Relaxed crystal structures

ZnAl2S4 (Fd-3m), relaxed in HSEsol:
{"group": "Fd-3m", "origin": 2, "cell": {"a": 9.95}, "sites": [["Zn", "8a", 0.125, 0.125, 0.125], ["Al", "16d", 0.5, 0.5, 0.5], ["S", "32e", 0.2595, 0.2595, 0.2595]]}

Zn2SCl2 (I-4m2), relaxed in r2SCAN:
{"group": "I-4m2", "cell": {"a": 3.758, "c": 16.328}, "sites": [["S", "2a", 0, 0, 0], ["Zn", "4f", 0, 0.5, 0.0826], ["Cl", "4e", 0, 0, 0.336]]}

ZnGa2S4 (Fd-3m), relaxed in r2SCAN:
{"group": "Fd-3m", "origin": 2, "cell": {"a": 10.144}, "sites": [["Zn", "8a", 0.125, 0.125, 0.125], ["Ga", "16d", 0.5, 0.5, 0.5], ["S", "32e", 0.2584, 0.2584, 0.2584]]}
